Relaxed crystal structures

V3Al (Pm-3n), relaxed in PBEsol:
{"group": "Pm-3n", "cell": {"a": 4.752}, "sites": [["Al", "2a", 0, 0, 0], ["V", "6c", 0.25, 0, 0.5]]}

Ni3CuAl3Si5 (R3m), relaxed in r2SCAN:
{"group": "R3m", "cell": {"a": 7.742, "c": 9.498}, "sites": [["Cu", "3a", 0, 0, 0.25], ["Ni", "9b", 0.1702, 0.8298, 0.59], ["Al", "9b", 0.1685, 0.8315, 0.3393], ["Si", "3a", 0, 0, -0.0008], ["Si", "3a", 0, 0, 0.509], ["Si", "9b", 0.8309, 0.1691, 0.1703]]}

TiV2Al (I4/mmm), relaxed in PBEsol:
{"group": "I4/mmm", "cell": {"a": 4.243, "c": 12.707}, "sites": [["Ti", "4c", 0, 0.5, 0], ["V", "4d", 0, 0.5, 0.25], ["Al", "4e", 0, 0, 0.1354], ["V", "4e", 0, 0, 0.3637]]}
